Relaxed structures: Pm-3m TlCl(100) on R-3 La4Ti3O12(10-14)

4 cells of TlCl(100) on 1 of La4Ti3O12(10-14), with [011] along [1-210]; the film is strained by +3.4% and +0.6% in the plane and −1.3% along its normal. The learned potential PET-MAD placed the film on the substrate, for up to three pairs of terminations. DFT then relaxed up to 6 Å on each side of the interface, with the rest of the substrate held and the rest of the film rigid, and the same atoms of each slab alone.

The interface (20 Cl, 20 La, 60 O, 15 Ti and 20 Tl atoms), relaxed in r2SCAN+rVV10:
135
Lattice="5.5496 0 0 0 10.8004 0 0 0 53.76" pbc="T T F"
O 0.248 5.388 7.398
O 3.5 6.895 7.678
La 2.282 4.884 8.068
Ti 5.168 6.651 8.551
O 5.436 8.558 8.95
O 1.618 10.687 8.966
La 2.636 8.349 9.284
O 1.364 3.321 9.626
O 1.369 6.355 9.562
Ti 0.116 10.243 9.892
O 3.977 3.527 9.972
O 4.219 6.295 10.093
O 5.262 1.198 10.537
La 2.8 1.381 10.461
Ti 0.017 3.215 10.827
O 3.785 9.83 10.766
O 1.006 9.719 11.37
La 2.8 4.988 11.607
O 2.484 7.593 11.712
O 0.377 4.798 11.819
La 0.034 7.266 11.867
O 1.51 2.439 12.188
Ti 2.813 9.216 12.504
O 4.235 2.857 12.57
O 3.073 0.432 13.011
La 5.547 0.335 13.12
O 4.01 6.045 13.432
O 4.377 8.87 13.385
Ti 2.775 2.246 13.664
O 1.173 6.421 13.943
O 1.539 9.247 13.896
La 0 4.16 14.243
O 2.454 4.064 14.312
O 1.229 1.687 14.725
Ti 2.775 6.063 14.831
O 4.001 2.016 15.172
La 0 7.913 15.457
O 5.183 10.452 15.531
O 3.141 7.691 15.666
La 2.775 10.23 15.739
O 4.324 5.327 16.025
Ti 0 1.28 16.366
O 1.546 5.656 16.471
O 0.32 3.279 16.885
La 2.775 3.184 16.953
O 1.602 0.922 17.254
O 1.236 8.897 17.301
Ti 0 5.097 17.533
O 4.314 1.298 17.764
O 3.948 9.273 17.812
La 2.775 7.011 18.112
O 5.229 6.916 18.18
O 4.004 4.538 18.594
Ti 0 8.914 18.7
O 1.226 4.868 19.041
La 2.775 10.764 19.326
O 2.409 2.503 19.4
O 0.366 10.543 19.534
La 0 2.282 19.608
O 1.549 8.179 19.893
Ti 2.775 4.132 20.234
O 4.321 8.508 20.34
La 0 6.035 20.822
O 3.095 6.13 20.754
O 4.377 3.773 21.122
O 4.01 0.948 21.17
Ti 2.775 7.949 21.401
O 1.549 4.162 21.632
O 1.17 1.32 21.752
La 0.023 9.811 21.948
O 2.477 9.773 22.065
O 1.285 7.352 22.452
Ti 2.776 0.984 22.568
O 4.024 7.725 22.885
La 0.01 2.905 23.22
O 5.173 5.392 23.314
O 3.141 2.603 23.418
La 2.779 5.226 23.496
O 4.417 0.301 23.671
Ti 5.54 7.029 24.215
O 1.725 0.434 24.385
O 0.338 9.019 24.446
La 2.792 8.899 24.599
O 1.296 3.889 24.99
O 1.661 6.721 25.022
Ti 5.434 0.044 25.132
O 4.277 7.056 25.515
O 5.383 1.782 25.809
La 2.842 2.035 25.836
O 3.987 4.122 25.76
O 4.064 10.216 26.212
Ti 0.234 3.865 26.522
O 0.439 5.507 27.141
La 2.851 5.573 27.173
Tl 0.452 8.097 27.339
O 1.713 3.186 27.499
Tl 3.659 0.029 28.597
Cl 4.425 3.409 28.841
Cl 3.737 7.877 28.923
Cl 0.763 10.422 29.561
Tl 1.605 2.76 29.983
Cl 1.628 5.675 29.995
Tl 4.407 5.617 31.585
Tl 1.683 8.338 31.696
Tl 4.415 0.665 31.908
Cl 4.427 8.593 33.285
Cl 1.533 0.442 33.392
Cl 4.381 3.199 33.471
Cl 1.607 5.876 33.593
Tl 4.362 0.485 35.329
Tl 1.587 3.186 35.329
Tl 4.362 5.886 35.329
Tl 1.587 8.586 35.329
Cl 1.587 0.485 37.202
Cl 4.362 3.186 37.202
Cl 1.587 5.886 37.202
Cl 4.362 8.586 37.202
Tl 4.362 0.485 39.076
Tl 1.587 3.186 39.076
Tl 4.362 5.886 39.076
Tl 1.587 8.586 39.076
Cl 1.587 0.485 40.949
Cl 4.362 3.186 40.949
Cl 1.587 5.886 40.949
Cl 4.362 8.586 40.949
Tl 1.567 3.18 42.587
Tl 1.567 8.581 42.587
Tl 4.348 0.482 43.17
Tl 4.348 5.883 43.17
Cl 1.565 0.485 44.795
Cl 1.565 5.885 44.795
Cl 4.365 3.19 44.866
Cl 4.365 8.59 44.866
Tl 1.59 3.18 46.259
Tl 1.59 8.58 46.259

The strained slab of Pm-3m TlCl(100) alone (20 Cl and 20 Tl atoms), relaxed in r2SCAN+rVV10:
40
Lattice="5.5496 0 0 0 10.8004 0 0 0 32" pbc="T T F"
Tl 1.391 4.896 7.011
Tl 1.39 10.294 7.011
Cl 1.386 2.2 8.449
Cl 4.163 4.899 8.373
Cl 1.385 7.6 8.449
Cl 4.163 10.301 8.373
Tl 4.155 2.199 10.033
Tl 4.156 7.599 10.034
Tl 1.376 4.901 10.619
Tl 1.379 10.304 10.618
Cl 4.166 4.901 12.246
Cl 4.168 10.3 12.247
Cl 1.392 2.201 12.275
Cl 1.393 7.601 12.275
Tl 4.173 2.2 14.153
Tl 1.399 4.9 14.153
Tl 4.173 7.6 14.153
Tl 1.399 10.3 14.153
Cl 1.399 2.2 16.026
Cl 4.173 4.9 16.026
Cl 1.399 7.6 16.026
Cl 4.173 10.3 16.026
Tl 4.173 2.2 17.9
Tl 1.399 4.9 17.9
Tl 4.173 7.6 17.9
Tl 1.399 10.3 17.9
Cl 1.399 2.2 19.773
Cl 4.173 4.9 19.773
Cl 1.399 7.6 19.773
Cl 4.173 10.3 19.773
Tl 4.153 2.195 21.412
Tl 4.153 7.595 21.412
Tl 1.384 4.897 21.995
Tl 1.384 10.297 21.995
Cl 4.151 4.899 23.619
Cl 4.151 10.3 23.619
Cl 1.402 2.204 23.69
Cl 1.402 7.604 23.69
Tl 4.176 2.194 25.083
Tl 4.176 7.594 25.083

The interface (20 Cl, 20 La, 60 O, 15 Ti and 20 Tl atoms), relaxed in r2SCAN+rVV10:
135
Lattice="5.5496 0 0 0 10.8004 0 0 0 53.76" pbc="T T F"
O 5.124 5.248 7.164
La 5.199 3.057 7.659
O 4.414 0.734 8.192
O 5.278 8.518 8.311
Ti 5.392 6.598 8.351
O 1.58 10.659 8.486
La 2.609 8.466 9.017
O 1.194 3.181 9.191
O 1.391 6.423 9.221
Ti 5.471 10.429 9.19
O 4.096 3.354 9.607
O 4.173 6.457 9.657
La 2.748 1.23 10.043
O 3.855 9.797 10.425
O 0.038 1.12 10.492
Ti 0.077 3.112 10.767
O 1.105 9.56 10.873
La 2.774 5.04 11
O 0.352 4.849 11.398
O 2.547 7.534 11.384
La 0.008 7.34 11.586
O 1.744 2.701 11.774
Ti 2.744 9.196 12.114
O 4.412 2.777 12.276
O 2.99 0.451 12.574
La 5.545 0.202 12.711
O 4.377 8.87 13.036
O 4.01 6.045 13.083
Ti 2.775 2.246 13.315
O 1.539 9.247 13.546
O 1.173 6.421 13.594
La 0 4.16 13.894
O 2.454 4.064 13.962
O 1.229 1.687 14.376
Ti 2.775 6.063 14.482
O 4.001 2.016 14.822
La 0 7.913 15.108
O 5.183 10.452 15.182
O 3.141 7.691 15.316
La 2.775 10.23 15.39
O 4.324 5.327 15.676
Ti 0 1.28 16.016
O 1.546 5.656 16.122
O 0.32 3.279 16.536
La 2.775 3.184 16.604
O 1.602 0.922 16.904
O 1.236 8.897 16.952
Ti 0 5.097 17.183
O 4.314 1.298 17.415
O 3.948 9.273 17.462
O 5.229 6.916 17.831
La 2.775 7.011 17.763
O 4.004 4.538 18.245
Ti 0 8.914 18.35
O 1.226 4.868 18.691
La 2.775 10.764 18.977
O 2.409 2.503 19.05
O 0.366 10.543 19.185
La 0 2.282 19.259
O 1.549 8.179 19.544
Ti 2.775 4.132 19.885
O 4.321 8.508 19.991
O 3.095 6.13 20.404
La 0 6.035 20.473
O 4.01 0.948 20.82
O 4.377 3.773 20.773
Ti 2.775 7.949 21.052
O 1.181 1.28 21.342
O 1.552 4.19 21.288
La 5.541 9.929 21.668
O 2.544 9.753 21.793
O 1.203 7.39 22.119
Ti 2.794 0.97 22.227
O 3.888 7.566 22.555
La 5.549 2.854 22.766
O 3.008 2.641 22.97
O 5.202 5.335 22.97
La 2.78 5.193 23.337
O 4.441 0.595 23.519
Ti 5.489 7.039 23.686
O 1.663 0.427 23.949
O 0.068 9.066 23.944
La 2.741 8.888 24.334
O 1.405 3.732 24.727
O 1.435 6.821 24.81
O 4.183 3.797 25.082
O 4.297 6.998 25.114
Ti 0.058 10.576 25.147
La 2.957 1.749 25.281
O 3.942 10.307 25.901
Ti 0.148 3.581 25.994
O 0.195 1.69 26.06
O 1.142 9.563 26.254
La 0.191 7.215 26.893
O 0.379 4.888 27.248
Tl 2.865 4.214 27.942
Cl 2.928 7.157 28.068
Tl 2.624 10.212 28.186
Cl 0.082 8.861 29.509
Cl 1.5 2.236 30.008
Cl 4.375 4.94 30.286
Tl 4.266 2.269 31.633
Tl 1.497 4.798 31.827
Tl 4.091 7.558 31.761
Tl 1.43 10.433 31.855
Cl 1.245 7.64 33.562
Cl 4.249 10.322 33.568
Cl 1.429 2.232 33.705
Cl 4.202 4.848 33.782
Tl 4.174 2.204 35.519
Tl 1.4 4.904 35.519
Tl 4.174 7.604 35.519
Tl 1.4 10.305 35.519
Cl 1.4 2.204 37.393
Cl 4.174 4.904 37.393
Cl 1.4 7.604 37.393
Cl 4.174 10.305 37.393
Tl 4.174 2.204 39.266
Tl 1.4 4.904 39.266
Tl 4.174 7.604 39.266
Tl 1.4 10.305 39.266
Cl 1.4 2.204 41.139
Cl 4.174 4.904 41.139
Cl 1.4 7.604 41.139
Cl 4.174 10.305 41.139
Tl 4.154 2.199 42.778
Tl 4.154 7.599 42.778
Tl 1.385 4.901 43.361
Tl 1.385 10.302 43.361
Cl 4.151 4.904 44.985
Cl 4.151 10.304 44.985
Cl 1.403 2.208 45.056
Cl 1.403 7.608 45.056
Tl 4.177 2.199 46.449
Tl 4.177 7.599 46.449
